Relaxed structures from a DFT study of O3 adsorbed on hydroxylated α-Al2O3(0001), with 15.3 bridging OH per nm²

They can include metastable forms and reference structures, such as a clean host or a free molecule. Learned potentials proposed many of the starting structures, and made any amorphous part.

A slab (Al49H21O87), relaxed in r2SCAN+rVV10 with the first 35 atoms held:
157
Lattice="12.5758 0 0 -6.2879 10.891 0 0 0 24" pbc="T T F"
Al 0.001 0 5
Al 8.085 1.556 5
Al 3.594 3.112 5
Al -0.897 4.668 5
Al 7.187 6.224 5
Al 2.696 7.78 5
Al -1.796 9.335 5
O 11.002 0.59 5.137
O 1.299 1.069 5.137
O 3.871 1.453 5.137
O 6.511 2.146 5.137
O 9.383 2.625 5.137
O -0.621 3.009 5.137
O 2.019 3.702 5.137
O 4.892 4.181 5.137
O 7.464 4.565 5.137
O -2.472 5.258 5.137
O 0.401 5.737 5.137
O 2.972 6.121 5.137
O 5.612 6.814 5.137
O -4.091 7.293 5.137
O -1.519 7.677 5.137
O 1.121 8.369 5.137
O 3.994 8.848 5.137
O 6.565 9.233 5.137
O -3.37 9.925 5.137
O -0.498 10.404 5.137
O 2.074 10.789 5.137
Al 5.391 1.038 6.002
Al 0.899 2.594 6.002
Al 8.984 4.149 6.002
Al 4.492 5.705 6.002
Al 0.001 7.261 6.002
Al -4.49 8.817 6.002
Al 3.594 10.373 6.002
Al 2.695 0.518 6.281
Al 10.78 2.075 6.281
Al 6.29 3.631 6.28
Al 1.797 5.188 6.281
Al -2.694 6.743 6.281
Al 5.391 8.299 6.281
Al 0.899 9.854 6.281
O 4.276 0.067 7.281
O 6.789 0.56 7.278
O 9.598 0.933 7.279
O -0.216 1.621 7.281
O 2.297 2.114 7.277
O 5.106 2.491 7.28
O 7.868 3.177 7.281
O 10.382 3.671 7.278
O 0.615 4.044 7.279
O 3.378 4.733 7.28
O 5.891 5.227 7.279
O 8.7 5.601 7.279
O -1.115 6.289 7.28
O 1.399 6.783 7.277
O 4.208 7.157 7.279
O 6.97 7.845 7.281
O -3.092 8.339 7.278
O -0.284 8.713 7.278
O 2.479 9.401 7.28
O 4.992 9.894 7.279
O -4.775 10.268 7.279
Al 3.592 3.111 8.146
Al 8.087 1.555 8.152
Al -0.898 4.667 8.153
Al 7.189 6.222 8.152
Al 2.695 7.779 8.152
Al -1.795 9.334 8.151
Al -6.287 10.889 8.152
Al 5.389 1.038 8.612
Al 0.895 2.594 8.613
Al 8.982 4.15 8.613
Al 4.489 5.709 8.609
Al -0.003 7.263 8.611
Al -4.494 8.817 8.612
Al 3.591 10.372 8.613
O 8.361 0.121 9.463
O 11.186 0.477 9.468
O 1.113 0.965 9.467
O 3.869 1.676 9.463
O 6.696 2.034 9.468
O 9.197 2.52 9.467
O -0.623 3.232 9.463
O 2.208 3.591 9.464
O 4.709 4.078 9.468
O 7.463 4.788 9.464
O -2.288 5.144 9.469
O 0.211 5.631 9.46
O 2.969 6.343 9.459
O 5.797 6.7 9.468
O 8.299 7.187 9.466
O -1.521 7.901 9.462
O 1.305 8.259 9.464
O 3.807 8.742 9.468
O 6.564 9.456 9.465
O -3.187 9.813 9.468
O -0.684 10.3 9.466
Al 2.695 0.515 10.39
Al 10.782 2.074 10.388
Al 6.296 3.63 10.389
Al 1.788 5.191 10.379
Al -2.691 6.74 10.388
Al 5.391 8.296 10.389
Al 0.9 9.852 10.387
Al 12.553 0.019 10.725
Al 8.065 1.575 10.723
Al 3.578 3.121 10.713
Al -0.915 4.686 10.729
Al 7.167 6.245 10.723
Al 2.669 7.796 10.726
Al -1.818 9.355 10.723
O 6.939 0.444 11.611
H 4.821 0.599 11.649
O 9.606 1.099 11.568
O -0.422 1.541 11.628
O 2.447 2.007 11.609
H 0.331 2.158 11.645
O 5.117 2.653 11.563
O 7.664 3.097 11.63
O -2.041 3.554 11.613
O 0.633 4.212 11.555
O 3.193 4.664 11.6
O 6.042 5.111 11.612
H 3.932 5.3 11.627
O 8.707 5.766 11.569
O -1.319 6.21 11.626
O 1.54 6.664 11.591
H -0.56 6.818 11.648
O 4.214 7.315 11.563
O 6.763 7.764 11.629
O -2.943 8.222 11.61
O -0.277 8.881 11.566
O 2.271 9.319 11.628
O 5.138 9.777 11.608
O -4.768 10.436 11.57
O -2.221 10.877 11.627
H 8.418 3.711 11.653
H 7.515 8.38 11.653
H 3.027 9.93 11.651
H 7.336 0.155 12.436
H -1.647 3.272 12.442
H 6.44 4.828 12.439
H -2.546 7.937 12.437
H 5.516 9.491 12.443
H 9.775 1.355 12.474
H 2.821 1.735 12.451
H 5.303 2.878 12.474
H 0.855 4.398 12.469
H 8.876 6.025 12.474
H 1.873 6.404 12.456
H 4.382 7.522 12.482
H -0.106 9.13 12.474
H -4.6 10.688 12.477
O 2.3 3.915 14.057
O 3.112 5.915 14.091
O 3.204 4.704 14.458

A slab (Al49H21O87), relaxed in r2SCAN+rVV10 with the first 35 atoms held:
157
Lattice="12.5758 0 0 -6.2879 10.891 0 0 0 24" pbc="T T F"
Al 0.001 0 5
Al 8.085 1.556 5
Al 3.594 3.112 5
Al -0.897 4.668 5
Al 7.187 6.224 5
Al 2.696 7.78 5
Al -1.796 9.335 5
O 11.002 0.59 5.137
O 1.299 1.069 5.137
O 3.871 1.453 5.137
O 6.511 2.146 5.137
O 9.383 2.625 5.137
O -0.621 3.009 5.137
O 2.019 3.702 5.137
O 4.892 4.181 5.137
O 7.464 4.565 5.137
O -2.472 5.258 5.137
O 0.401 5.737 5.137
O 2.972 6.121 5.137
O 5.612 6.814 5.137
O -4.091 7.293 5.137
O -1.519 7.677 5.137
O 1.121 8.369 5.137
O 3.994 8.848 5.137
O 6.565 9.233 5.137
O -3.37 9.925 5.137
O -0.498 10.404 5.137
O 2.074 10.789 5.137
Al 5.391 1.038 6.002
Al 0.899 2.594 6.002
Al 8.984 4.149 6.002
Al 4.492 5.705 6.002
Al 0.001 7.261 6.002
Al -4.49 8.817 6.002
Al 3.594 10.373 6.002
Al 2.696 0.518 6.281
Al 10.78 2.075 6.281
Al 6.29 3.631 6.28
Al 1.797 5.188 6.281
Al -2.694 6.743 6.281
Al 5.39 8.299 6.282
Al 0.899 9.854 6.281
O 4.275 0.066 7.281
O 6.789 0.559 7.278
O 9.598 0.933 7.279
O -0.215 1.621 7.281
O 2.298 2.116 7.278
O 5.107 2.489 7.278
O 7.868 3.177 7.281
O 10.382 3.67 7.277
O 0.615 4.044 7.279
O 3.376 4.732 7.28
O 5.89 5.227 7.277
O 8.699 5.6 7.278
O -1.115 6.289 7.279
O 1.399 6.783 7.278
O 4.207 7.156 7.28
O 6.97 7.845 7.281
O -3.092 8.339 7.278
O -0.283 8.713 7.279
O 2.479 9.401 7.28
O 4.992 9.894 7.279
O -4.775 10.269 7.279
Al 3.596 3.111 8.145
Al 8.088 1.554 8.152
Al -0.899 4.667 8.15
Al 7.188 6.222 8.152
Al 2.695 7.78 8.153
Al -1.795 9.334 8.152
Al -6.287 10.889 8.153
Al 5.391 1.036 8.611
Al 0.894 2.594 8.612
Al 8.98 4.149 8.612
Al 4.49 5.708 8.61
Al -0.003 7.264 8.611
Al -4.494 8.817 8.612
Al 3.591 10.372 8.614
O 8.36 0.12 9.464
O 11.187 0.478 9.468
O 1.114 0.966 9.469
O 3.869 1.675 9.461
O 6.694 2.034 9.468
O 9.197 2.519 9.466
O -0.624 3.231 9.463
O 2.203 3.59 9.471
O 4.709 4.074 9.461
O 7.462 4.788 9.464
O -2.289 5.145 9.466
O 0.21 5.632 9.46
O 2.968 6.34 9.462
O 5.797 6.701 9.467
O 8.299 7.188 9.466
O -1.522 7.901 9.462
O 1.306 8.257 9.466
O 3.807 8.741 9.468
O 6.564 9.457 9.465
O -3.187 9.813 9.469
O -0.684 10.299 9.466
Al 2.695 0.516 10.387
Al 10.78 2.073 10.389
Al 6.295 3.629 10.391
Al 1.785 5.191 10.382
Al -2.692 6.741 10.387
Al 5.391 8.297 10.391
Al 0.901 9.851 10.389
Al 12.554 0.02 10.725
Al 8.063 1.575 10.724
Al 3.583 3.118 10.708
Al -0.921 4.686 10.722
Al 7.166 6.244 10.723
Al 2.673 7.796 10.73
Al -1.818 9.354 10.724
O 6.936 0.443 11.607
H 4.829 0.597 11.648
O 9.604 1.098 11.568
O -0.423 1.542 11.629
O 2.461 2.007 11.626
O 5.116 2.658 11.57
O 7.664 3.098 11.627
O -2.045 3.555 11.609
O 0.623 4.214 11.564
O 3.2 4.664 11.589
O 6.037 5.113 11.606
H 3.948 5.288 11.624
O 8.707 5.766 11.566
O -1.32 6.208 11.624
O 1.546 6.663 11.6
H -0.564 6.82 11.646
O 4.218 7.316 11.561
O 6.764 7.765 11.628
O -2.943 8.223 11.609
O -0.277 8.878 11.566
O 2.271 9.319 11.629
O 5.139 9.779 11.608
O -4.767 10.441 11.57
O -2.217 10.879 11.627
H 0.325 2.161 11.656
H 8.418 3.712 11.65
H 7.518 8.378 11.653
H 3.025 9.932 11.653
H 7.32 0.163 12.441
H 2.885 1.692 12.428
H -1.657 3.278 12.442
H 6.407 4.837 12.447
H -2.553 7.938 12.439
H 5.515 9.493 12.443
H 9.773 1.352 12.475
H 5.258 2.929 12.478
H 0.766 4.474 12.477
H 8.877 6.013 12.475
H 1.868 6.391 12.465
H 4.389 7.511 12.482
H -0.102 9.118 12.475
H -4.606 10.7 12.477
O 3.888 4.485 14.011
O 1.805 5.014 14.191
O 2.727 4.141 14.351

A slab (Al49H21O87), relaxed in r2SCAN+rVV10 with the first 35 atoms held:
157
Lattice="12.5758 0 0 -6.2879 10.891 0 0 0 24" pbc="T T F"
Al 0.001 0 5
Al 8.085 1.556 5
Al 3.594 3.112 5
Al -0.897 4.668 5
Al 7.187 6.224 5
Al 2.696 7.78 5
Al -1.796 9.335 5
O 11.002 0.59 5.137
O 1.299 1.069 5.137
O 3.871 1.453 5.137
O 6.511 2.146 5.137
O 9.383 2.625 5.137
O -0.621 3.009 5.137
O 2.019 3.702 5.137
O 4.892 4.181 5.137
O 7.464 4.565 5.137
O -2.472 5.258 5.137
O 0.401 5.737 5.137
O 2.972 6.121 5.137
O 5.612 6.814 5.137
O -4.091 7.293 5.137
O -1.519 7.677 5.137
O 1.121 8.369 5.137
O 3.994 8.848 5.137
O 6.565 9.233 5.137
O -3.37 9.925 5.137
O -0.498 10.404 5.137
O 2.074 10.789 5.137
Al 5.391 1.038 6.002
Al 0.899 2.594 6.002
Al 8.984 4.149 6.002
Al 4.492 5.705 6.002
Al 0.001 7.261 6.002
Al -4.49 8.817 6.002
Al 3.594 10.373 6.002
Al 2.695 0.52 6.28
Al 10.78 2.075 6.281
Al 6.289 3.632 6.281
Al 1.797 5.187 6.281
Al -2.694 6.742 6.281
Al 5.391 8.299 6.282
Al 0.9 9.854 6.28
O 4.277 0.066 7.279
O 6.789 0.559 7.279
O 9.598 0.933 7.28
O -0.216 1.621 7.28
O 2.298 2.115 7.277
O 5.107 2.489 7.279
O 7.868 3.177 7.282
O 10.382 3.671 7.278
O 0.614 4.045 7.278
O 3.377 4.734 7.28
O 5.891 5.227 7.278
O 8.699 5.6 7.279
O -1.114 6.289 7.28
O 1.399 6.783 7.278
O 4.208 7.157 7.279
O 6.971 7.844 7.281
O -3.093 8.338 7.276
O -0.284 8.714 7.279
O 2.479 9.401 7.281
O 4.992 9.894 7.278
O -4.775 10.268 7.278
Al -1.798 9.334 8.144
Al 8.088 1.555 8.154
Al 3.594 3.113 8.15
Al -0.898 4.667 8.152
Al 7.188 6.222 8.152
Al 2.697 7.778 8.151
Al -6.288 10.889 8.153
Al 5.389 1.041 8.609
Al 0.894 2.596 8.611
Al 8.981 4.15 8.613
Al 4.49 5.706 8.613
Al -0.001 7.261 8.612
Al -4.495 8.816 8.612
Al 3.592 10.374 8.613
O 8.36 0.121 9.466
O 11.187 0.477 9.47
O 1.11 0.964 9.462
O 3.869 1.677 9.46
O 6.694 2.032 9.471
O 9.197 2.519 9.467
O -0.623 3.233 9.463
O 2.204 3.592 9.465
O 4.706 4.076 9.467
O 7.462 4.788 9.465
O -2.289 5.146 9.469
O 0.214 5.632 9.466
O 2.971 6.344 9.464
O 5.796 6.701 9.468
O 8.299 7.187 9.467
O -1.524 7.898 9.459
O 1.305 8.258 9.468
O 3.808 8.744 9.467
O 6.564 9.456 9.463
O -3.182 9.816 9.459
O -0.681 10.3 9.466
Al 2.689 0.523 10.373
Al 10.783 2.072 10.389
Al 6.29 3.628 10.389
Al 1.797 5.186 10.389
Al -2.695 6.738 10.397
Al 5.393 8.297 10.388
Al 0.905 9.853 10.393
Al 12.559 0.019 10.729
Al 8.064 1.575 10.727
Al 3.571 3.134 10.722
Al -0.92 4.688 10.723
Al 7.163 6.243 10.724
Al 2.675 7.799 10.723
Al -1.811 9.337 10.707
O 6.938 0.443 11.616
H 4.834 0.629 11.63
O 9.606 1.098 11.569
O -0.421 1.542 11.627
O 2.442 2 11.593
H 0.334 2.155 11.649
O 5.111 2.65 11.571
O 7.662 3.097 11.63
O -2.045 3.554 11.609
O 0.621 4.213 11.568
O 3.17 4.653 11.628
O 6.039 5.109 11.611
O 8.704 5.769 11.573
O -1.324 6.208 11.627
O 1.548 6.668 11.609
O 4.216 7.323 11.568
O 6.765 7.765 11.627
O -2.949 8.234 11.598
H 7.522 8.377 11.639
O -0.274 8.876 11.558
O 2.276 9.32 11.629
O 5.147 9.778 11.613
O -4.753 10.436 11.554
O -2.195 10.887 11.589
H 8.415 3.712 11.652
H 3.922 5.269 11.652
H -0.575 6.827 11.655
H 3.029 9.935 11.652
H 7.328 0.146 12.442
H -1.655 3.273 12.439
H 6.434 4.827 12.439
H 1.934 6.388 12.442
H 5.538 9.493 12.443
H 9.777 1.349 12.476
H 2.775 1.744 12.456
H 5.267 2.919 12.476
H 0.787 4.469 12.475
H 8.878 6.027 12.477
H 4.383 7.577 12.475
H -2.606 8.023 12.47
H -0.118 9.072 12.482
H -4.535 10.601 12.471
O 3.399 0.248 14.022
O -1.506 9.488 14.214
O -1.761 10.721 14.41

A slab (Al49H21O87), relaxed in r2SCAN+rVV10 with the first 35 atoms held:
157
Lattice="12.5758 0 0 -6.2879 10.891 0 0 0 24" pbc="T T F"
Al 0.001 0 5
Al 8.085 1.556 5
Al 3.594 3.112 5
Al -0.897 4.668 5
Al 7.187 6.224 5
Al 2.696 7.78 5
Al -1.796 9.335 5
O 11.002 0.59 5.137
O 1.299 1.069 5.137
O 3.871 1.453 5.137
O 6.511 2.146 5.137
O 9.383 2.625 5.137
O -0.621 3.009 5.137
O 2.019 3.702 5.137
O 4.892 4.181 5.137
O 7.464 4.565 5.137
O -2.472 5.258 5.137
O 0.401 5.737 5.137
O 2.972 6.121 5.137
O 5.612 6.814 5.137
O -4.091 7.293 5.137
O -1.519 7.677 5.137
O 1.121 8.369 5.137
O 3.994 8.848 5.137
O 6.565 9.233 5.137
O -3.37 9.925 5.137
O -0.498 10.404 5.137
O 2.074 10.789 5.137
Al 5.391 1.038 6.002
Al 0.899 2.594 6.002
Al 8.984 4.149 6.002
Al 4.492 5.705 6.002
Al 0.001 7.261 6.002
Al -4.49 8.817 6.002
Al 3.594 10.373 6.002
Al 2.697 0.519 6.28
Al 10.78 2.076 6.28
Al 6.289 3.631 6.281
Al 1.797 5.187 6.282
Al -2.694 6.743 6.281
Al 5.39 8.298 6.281
Al 0.899 9.854 6.281
O 4.275 0.065 7.281
O 6.789 0.559 7.277
O 9.598 0.933 7.279
O -0.217 1.621 7.28
O 2.297 2.115 7.277
O 5.106 2.489 7.278
O 7.868 3.178 7.279
O 10.382 3.671 7.277
O 0.614 4.044 7.279
O 3.377 4.733 7.28
O 5.89 5.228 7.278
O 8.699 5.601 7.278
O -1.114 6.289 7.28
O 1.399 6.782 7.279
O 4.208 7.157 7.28
O 6.97 7.845 7.281
O -3.092 8.339 7.278
O -0.283 8.712 7.279
O 2.48 9.4 7.281
O 4.993 9.895 7.279
O -4.774 10.268 7.278
Al 0.003 -0.001 8.145
Al 8.084 1.556 8.15
Al 3.595 3.111 8.152
Al -0.898 4.668 8.153
Al 7.187 6.222 8.152
Al 2.696 7.777 8.153
Al -1.794 9.334 8.152
Al 5.387 1.038 8.612
Al 0.897 2.596 8.61
Al 8.979 4.152 8.611
Al 4.489 5.706 8.612
Al -0.002 7.26 8.613
Al -4.491 8.816 8.611
Al 3.589 10.373 8.612
O 8.359 0.12 9.462
O 11.186 0.478 9.471
O 1.116 0.963 9.461
O 3.869 1.677 9.464
O 6.694 2.033 9.466
O 9.193 2.52 9.46
O -0.625 3.229 9.461
O 2.204 3.59 9.466
O 4.706 4.076 9.466
O 7.461 4.789 9.462
O -2.288 5.145 9.466
O 0.214 5.63 9.468
O 2.971 6.345 9.465
O 5.796 6.702 9.469
O 8.299 7.187 9.466
O -1.521 7.9 9.463
O 1.306 8.257 9.468
O 3.809 8.746 9.469
O 6.564 9.455 9.462
O -3.187 9.813 9.469
O -0.684 10.299 9.466
Al 2.702 0.518 10.391
Al 10.768 2.08 10.382
Al 6.291 3.629 10.387
Al 1.798 5.185 10.391
Al -2.692 6.74 10.388
Al 5.39 8.295 10.387
Al 0.899 9.852 10.389
Al 12.565 0.007 10.708
Al 8.062 1.574 10.721
Al 3.573 3.133 10.723
Al -0.921 4.685 10.729
Al 7.165 6.243 10.723
Al 2.673 7.8 10.725
Al -1.818 9.355 10.724
O 6.937 0.443 11.609
H 4.825 0.601 11.65
O 9.606 1.102 11.564
O -0.393 1.554 11.59
O 2.444 2.002 11.606
H 0.355 2.178 11.622
O 5.114 2.655 11.566
O 7.663 3.097 11.624
O -2.047 3.552 11.6
H 8.419 3.709 11.646
O 0.625 4.205 11.56
O 3.171 4.653 11.628
O 6.04 5.112 11.61
O 8.706 5.767 11.566
O -1.322 6.208 11.629
O 1.546 6.667 11.607
O 4.216 7.33 11.57
O 6.765 7.768 11.627
O -2.945 8.223 11.607
H 7.524 8.376 11.649
O -0.277 8.878 11.568
O 2.271 9.321 11.629
O 5.156 9.787 11.626
O -4.766 10.439 11.571
O -2.217 10.878 11.627
H 3.925 5.267 11.653
H -0.568 6.821 11.653
H 3.02 9.941 11.656
H 7.325 0.167 12.442
H 2.816 1.726 12.447
H 6.431 4.827 12.438
H 1.921 6.381 12.443
H -2.562 7.942 12.441
H 5.58 9.471 12.427
H 9.75 1.361 12.477
H 5.284 2.903 12.474
H -1.725 3.281 12.465
H 0.797 4.394 12.481
H 8.881 6.007 12.475
H 4.378 7.587 12.477
H -0.108 9.131 12.475
H -4.627 10.716 12.478
O 0.309 1.404 14.02
O 10.796 1.913 14.183
O 11.725 1.051 14.357
